Relaxed point defects in NiAu3Pb4La4 (P-43m)

Each is one defect in a periodic cell, named by the atoms that it adds and removes. Nearby atoms may have rearranged, and its site needn't be the most stable one. Unless it was free, the lattice is the bulk crystal's, which may come from another functional.

One Pb vacancy (Au12La16Ni4Pb15), relaxed in r2SCAN:
47
Lattice="6.9776 -6.9776 -6.9776 6.9776 6.9776 -6.9776 6.9776 6.9776 6.9776" pbc="T T T"
Au 10.479 0.023 -10.476
La 8.683 1.7 -8.671
Pb 12.266 1.679 -8.667
Au 10.456 3.502 -6.954
Ni 7.014 -0.015 -6.941
La 5.299 -5.295 -5.295
La 8.676 -1.678 -5.279
La 5.284 1.7 -5.272
Pb 8.677 1.708 -5.278
La 12.262 1.706 -5.278
Pb 5.262 5.262 -5.261
La 8.66 5.299 -5.295
Pb 12.266 5.288 -5.299
La 15.655 5.284 -5.272
Au 3.479 0.023 -3.476
Au 10.455 0.013 -3.5
Au 7.001 3.502 -3.499
Au 13.978 3.479 -3.476
Au 6.912 -3.436 -3.436
Au 10.519 6.912 -3.436
Pb 1.716 -1.716 -1.716
La 5.285 -1.69 -1.69
Pb 8.693 -1.684 -1.684
La 1.683 1.683 -1.679
Pb 5.288 1.679 -1.689
La 8.677 1.706 -1.693
Pb 12.24 1.716 -1.716
La 5.287 5.287 -1.693
Pb 8.656 5.288 -1.69
La 12.265 5.285 -1.69
Pb 15.634 5.288 -1.689
La 8.676 8.676 -1.678
Pb 12.271 8.693 -1.684
Au 3.542 3.542 -0.066
Ni 6.962 0.036 0.036
Au 10.479 3.479 0.023
Ni 7.014 7.014 -0.015
Au 10.455 10.455 0.013
La 5.299 1.698 1.698
Pb 8.685 1.7 1.7
Pb 5.293 5.293 1.715
La 8.683 5.284 1.7
Pb 12.266 5.288 1.679
Pb 8.677 8.677 1.708
Au 6.991 3.477 3.477
La 5.283 5.283 5.283
Ni 6.753 6.753 6.753
